Relaxed structures: Fd-3m MgRh2O4(111) on R-3m Al4C3(0001)

2 cells of MgRh2O4(111) on 6 of Al4C3(0001), with [1-10] along [10-10]; the film is strained by −4.3% and −4.3% in the plane and +4.3% along its normal. The learned potential PET-MAD placed the film on the substrate, for up to three pairs of terminations. DFT then relaxed up to 6 Å on each side of the interface, with the rest of the substrate held and the rest of the film rigid, and the same atoms of each slab alone.

The interface (72 Al, 54 C, 20 Mg, 80 O and 40 Rh atoms), relaxed in r2SCAN+rVV10:
266
Lattice="0 5.7685 0 -9.9913 0 0 0 0 64" pbc="T T F"
Al -6.662 1.918 7.214
Al -3.332 1.918 7.214
Al -0.002 1.918 7.214
Al -8.328 4.802 7.214
Al -4.997 4.802 7.214
Al -1.667 4.802 7.214
C -8.328 2.879 7.451
C -4.997 2.879 7.451
C -1.667 2.879 7.451
C -6.663 5.763 7.451
C -3.332 5.763 7.451
C -0.002 5.763 7.451
Al -8.324 2.881 9.392
Al -4.994 2.881 9.392
Al -1.663 2.881 9.392
Al -9.989 5.765 9.392
Al -6.659 5.765 9.392
Al -3.328 5.765 9.392
C -6.661 1.919 10.399
C -3.33 1.919 10.399
C 0 1.919 10.399
C -8.326 4.804 10.399
C -4.996 4.804 10.399
C -1.665 4.804 10.399
Al -8.325 0.957 11.381
Al -4.994 0.957 11.381
Al -1.664 0.957 11.381
Al -9.99 3.841 11.381
Al -6.66 3.841 11.381
Al -3.329 3.841 11.381
C -8.326 0.961 13.29
C -4.996 0.961 13.29
C -1.665 0.961 13.29
C -6.661 3.846 13.29
C -3.33 3.846 13.29
C 0 3.846 13.29
Al -6.661 1.923 13.627
Al -3.33 1.923 13.627
Al 0 1.923 13.627
Al -8.326 4.807 13.627
Al -4.996 4.807 13.627
Al -1.665 4.807 13.627
Al -8.326 0.961 15.446
Al -4.996 0.961 15.446
Al -1.665 0.961 15.446
Al -6.661 3.846 15.446
Al -3.33 3.846 15.446
Al 0 3.846 15.446
C -6.661 1.923 15.783
C -3.33 1.923 15.783
C 0 1.923 15.783
C -8.326 4.807 15.783
C -4.996 4.807 15.783
C -1.665 4.807 15.783
Al -6.661 1.923 17.695
Al -3.33 1.923 17.695
Al 0 1.923 17.695
Al -8.326 4.807 17.695
Al -4.996 4.807 17.695
Al -1.665 4.807 17.695
C -8.326 0.961 18.686
C -4.996 0.961 18.686
C -1.665 0.961 18.686
C -6.661 3.846 18.686
C -3.33 3.846 18.686
C 0 3.846 18.686
Al -6.661 0 19.677
Al -3.33 0 19.677
Al 0 0 19.677
Al -8.326 2.884 19.677
Al -4.996 2.884 19.677
Al -1.665 2.884 19.677
C -6.661 0 21.589
C -3.33 0 21.589
C 0 0 21.589
C -8.326 2.884 21.589
C -4.996 2.884 21.589
C -1.665 2.884 21.589
Al -8.326 0.961 21.927
Al -4.996 0.961 21.927
Al -1.665 0.961 21.927
Al -6.661 3.846 21.927
Al -3.33 3.846 21.927
Al 0 3.846 21.927
Al -6.661 0 23.745
Al -3.33 0 23.745
Al 0 0 23.745
Al -8.326 2.884 23.745
Al -4.996 2.884 23.745
Al -1.665 2.884 23.745
C -8.326 0.961 24.082
C -4.996 0.961 24.082
C -1.665 0.961 24.082
C -6.661 3.846 24.082
C -3.33 3.846 24.082
C 0 3.846 24.082
Al -1.664 0.947 26.031
Al -8.308 0.951 25.99
Al -5.015 0.99 26.006
Al -9.98 3.8 25.971
Al -6.683 3.826 25.972
Al -3.303 3.929 25.997
C -6.678 5.767 26.939
C -8.312 2.846 26.954
C -5.02 2.936 26.975
C -1.652 2.89 26.978
C -9.984 5.734 26.95
C -3.344 0.051 27.112
Al -8.366 4.753 27.93
Al -5.139 4.805 27.919
Al -9.928 1.854 28.039
Al -6.663 1.943 28.038
Al -3.374 2.158 27.964
Al -1.411 4.661 28.042
Al -3.234 0.042 29.472
C -8.446 4.673 29.799
C -9.926 1.827 29.93
C -3.369 2.002 29.914
C -1.7 4.736 29.943
C -5.015 5.002 29.85
C -6.646 1.809 29.972
Al -6.904 5.646 30.15
Al -1.506 2.784 30.528
Al -8.349 2.881 30.52
Al -9.94 5.713 30.525
Al -4.52 3.396 30.857
Rh -4.934 1.024 31.051
Mg -2.405 5.357 31.982
O -0.568 5.496 32.314
O -5.631 2.614 32.398
O -1.053 2.595 32.429
O -3.536 3.884 32.374
O -8.444 1.006 32.463
O -8.402 3.83 32.486
O -5.913 5.486 32.589
O -3.429 0.985 32.759
Mg -7.375 2.409 33.21
Rh -0.078 1.138 33.607
Rh -0.097 3.998 33.587
Rh -7.619 5.387 33.608
Rh -2.62 2.558 33.664
Rh -5.045 4.022 33.723
Rh -5.073 1.119 33.807
O -1.745 4.004 34.846
O -9.297 5.439 34.798
O -6.879 1.132 34.856
O -1.716 1.273 34.919
O -9.454 2.598 34.935
O -4.245 2.586 34.912
O -6.724 4.025 34.933
O -4.489 5.459 35.059
Mg -2.638 5.511 35.691
Mg -7.735 2.614 35.831
Rh -1.038 2.644 36.246
Rh -6.071 5.496 36.283
Mg -9.402 5.52 36.801
Mg -4.384 2.639 36.863
O -5.301 1.101 37.609
O -0.298 1.304 37.608
O -2.62 2.645 37.61
O -0.305 3.985 37.609
O -5.294 4.188 37.608
O -7.616 5.529 37.61
O -7.736 2.646 37.687
O -2.741 5.53 37.687
Rh -6.905 1.202 38.843
Rh -1.904 1.201 38.843
Rh -9.401 2.647 38.842
Rh -6.9 4.085 38.843
Rh -1.909 4.087 38.843
Rh -4.405 5.531 38.842
O -1.075 2.645 39.997
O -6.071 5.529 39.997
O -3.513 1.103 40.077
O -8.509 1.305 40.078
O -6.192 2.643 40.08
O -8.508 3.988 40.077
O -3.514 4.189 40.078
O -1.197 5.527 40.08
Mg -4.407 2.645 40.829
Mg -9.402 5.529 40.829
Rh -7.737 2.645 41.409
Rh -2.741 5.529 41.409
Mg -1.074 2.643 41.988
Mg -6.07 5.527 41.988
O -1.97 1.101 42.742
O -6.959 1.304 42.741
O -9.281 2.645 42.742
O -6.966 3.985 42.742
O -1.963 4.188 42.741
O -4.286 5.529 42.742
O -4.406 2.646 42.82
O -9.402 5.53 42.82
Rh -8.565 1.201 43.975
Rh -3.575 1.202 43.975
Rh -6.07 2.647 43.975
Rh -8.57 4.087 43.975
Rh -3.57 4.085 43.975
Rh -1.075 5.531 43.975
O -7.736 2.645 45.13
O -2.741 5.529 45.13
O -0.182 1.103 45.21
O -5.179 1.305 45.21
O -2.862 2.643 45.212
O -5.178 3.988 45.21
O -0.183 4.189 45.21
O -7.857 5.527 45.212
Mg -1.076 2.645 45.961
Mg -6.072 5.529 45.961
Rh -4.406 2.645 46.542
Rh -9.402 5.529 46.542
Mg -7.735 2.643 47.121
Mg -2.739 5.527 47.121
O -8.631 1.101 47.874
O -3.628 1.304 47.873
O -5.951 2.645 47.875
O -3.635 3.985 47.874
O -8.624 4.188 47.873
O -0.955 5.529 47.875
O -1.075 2.646 47.952
O -6.071 5.53 47.952
Rh -5.235 1.201 49.108
Rh -0.244 1.202 49.108
Rh -2.74 2.647 49.107
Rh -5.24 4.087 49.108
Rh -0.239 4.085 49.108
Rh -7.736 5.531 49.107
O -6.843 1.103 50.342
O -1.848 1.305 50.343
O -9.523 2.643 50.345
O -4.406 2.645 50.262
O -1.848 3.988 50.342
O -6.844 4.189 50.343
O -9.402 5.529 50.262
O -4.527 5.527 50.345
Mg -7.737 2.645 51.094
Mg -2.741 5.529 51.094
Rh -1.077 2.645 51.68
Rh -6.071 5.529 51.677
Mg -4.405 2.644 52.25
Mg -9.412 5.529 52.25
O -5.267 1.083 53.001
O -0.327 1.293 53.001
O -7.731 2.644 53.044
O -2.615 2.646 53.033
O -0.33 3.996 53.003
O -5.266 4.204 52.999
O -7.634 5.53 52.968
O -2.734 5.529 53.06
Rh -6.91 1.191 54.25
Rh -6.909 4.096 54.247
Rh -1.897 1.202 54.255
Rh -9.394 2.643 54.252
Rh -1.899 4.087 54.259
Rh -4.409 5.527 54.256
O -1.077 2.644 55.35
O -8.516 1.302 55.362
O -6.189 2.645 55.351
O -8.514 3.982 55.363
O -6.059 5.527 55.356
O -3.493 1.077 55.51
O -3.494 4.21 55.513
O -1.214 5.53 55.507
Mg -4.454 2.644 55.92
Mg -9.348 5.526 55.896
Rh -2.723 5.525 56.846

The strained slab of Fd-3m MgRh2O4(111) alone (20 Mg, 80 O and 40 Rh atoms), relaxed in r2SCAN+rVV10:
140
Lattice="0 5.7685 0 -9.9913 0 0 0 0 40.32" pbc="T T F"
Rh -4.414 2.636 7.252
Mg -7.757 2.636 8.233
Mg -2.701 5.522 8.158
O -3.634 1.311 8.622
O -5.91 2.637 8.614
O -3.632 3.964 8.625
O -8.608 1.108 8.803
O -1.075 2.636 8.769
O -8.608 4.165 8.803
O -6.061 5.521 8.769
O -0.994 5.521 8.831
Rh -5.232 1.19 9.868
Rh -0.234 1.201 9.866
Rh -2.73 2.636 9.867
Rh -5.232 4.082 9.868
Rh -0.234 4.072 9.866
Rh -7.73 5.52 9.864
O -6.81 1.098 11.127
O -1.862 1.314 11.129
O -4.401 2.636 11.062
O -1.862 3.957 11.13
O -6.81 4.174 11.127
O -9.397 5.521 11.078
O -4.53 5.521 11.112
O -9.51 2.636 11.151
Mg -7.723 2.636 11.892
Mg -2.734 5.52 11.89
Rh -1.07 2.636 12.462
Rh -6.063 5.52 12.461
Mg -4.397 2.635 13.025
Mg -9.394 5.519 13.028
O -5.295 1.093 13.795
O -0.292 1.296 13.794
O -2.614 2.637 13.796
O -0.299 3.977 13.795
O -5.287 4.18 13.794
O -7.61 5.521 13.796
O -7.73 2.638 13.873
O -2.734 5.522 13.873
Rh -6.899 1.194 15.029
Rh -1.898 1.193 15.029
Rh -9.395 2.639 15.028
Rh -6.894 4.077 15.029
Rh -1.903 4.079 15.029
Rh -4.399 5.523 15.028
O -1.069 2.637 16.183
O -6.065 5.521 16.183
O -3.507 1.095 16.263
O -8.503 1.297 16.264
O -6.186 2.635 16.266
O -8.502 3.98 16.263
O -3.507 4.181 16.264
O -1.191 5.519 16.266
Mg -4.401 2.637 17.015
Mg -9.396 5.521 17.015
Rh -7.731 2.637 17.595
Rh -2.735 5.521 17.595
Mg -1.068 2.635 18.174
Mg -6.064 5.519 18.174
O -1.964 1.093 18.928
O -6.953 1.296 18.927
O -9.275 2.637 18.928
O -6.96 3.977 18.928
O -1.957 4.18 18.927
O -4.279 5.521 18.928
O -4.4 2.638 19.006
O -9.395 5.522 19.006
Rh -8.559 1.193 20.161
Rh -3.568 1.194 20.161
Rh -6.064 2.639 20.161
Rh -8.564 4.079 20.161
Rh -3.563 4.077 20.161
Rh -1.069 5.523 20.161
O -7.73 2.637 21.316
O -2.735 5.521 21.316
O -0.176 1.095 21.396
O -5.173 1.297 21.396
O -2.856 2.635 21.398
O -5.172 3.98 21.396
O -0.177 4.181 21.396
O -7.851 5.519 21.398
Mg -1.07 2.637 22.147
Mg -6.066 5.521 22.147
Rh -4.4 2.637 22.728
Rh -9.396 5.521 22.728
Mg -7.729 2.635 23.307
Mg -2.733 5.519 23.307
O -8.625 1.093 24.06
O -3.622 1.296 24.059
O -5.945 2.637 24.061
O -1.069 2.638 24.138
O -3.629 3.977 24.06
O -8.618 4.18 24.059
O -6.065 5.522 24.138
O -0.949 5.521 24.061
Rh -5.229 1.193 25.294
Rh -0.238 1.194 25.294
Rh -2.734 2.639 25.294
Rh -5.234 4.079 25.294
Rh -0.233 4.077 25.294
Rh -7.73 5.523 25.294
O -4.4 2.637 26.448
O -9.395 5.521 26.448
O -6.837 1.095 26.528
O -1.842 1.297 26.529
O -9.517 2.635 26.531
O -1.841 3.98 26.528
O -6.838 4.181 26.529
O -4.521 5.519 26.531
Mg -7.731 2.637 27.28
Mg -2.735 5.521 27.28
Rh -1.071 2.637 27.866
Rh -6.064 5.521 27.863
Mg -4.399 2.636 28.436
Mg -9.406 5.521 28.436
O -5.261 1.075 29.187
O -0.321 1.285 29.187
O -7.725 2.636 29.23
O -2.608 2.638 29.219
O -0.324 3.988 29.189
O -5.26 4.196 29.185
O -7.628 5.522 29.154
O -2.728 5.521 29.246
Rh -6.903 1.183 30.436
Rh -1.891 1.194 30.442
Rh -9.388 2.635 30.438
Rh -6.903 4.088 30.433
Rh -1.893 4.079 30.445
Rh -4.402 5.519 30.442
O -8.51 1.294 31.548
O -6.183 2.637 31.538
O -1.071 2.636 31.536
O -8.508 3.974 31.549
O -6.053 5.519 31.542
O -3.487 1.069 31.696
O -3.488 4.202 31.699
O -1.207 5.522 31.693
Mg -4.448 2.636 32.106
Mg -9.342 5.518 32.082
Rh -2.717 5.517 33.032
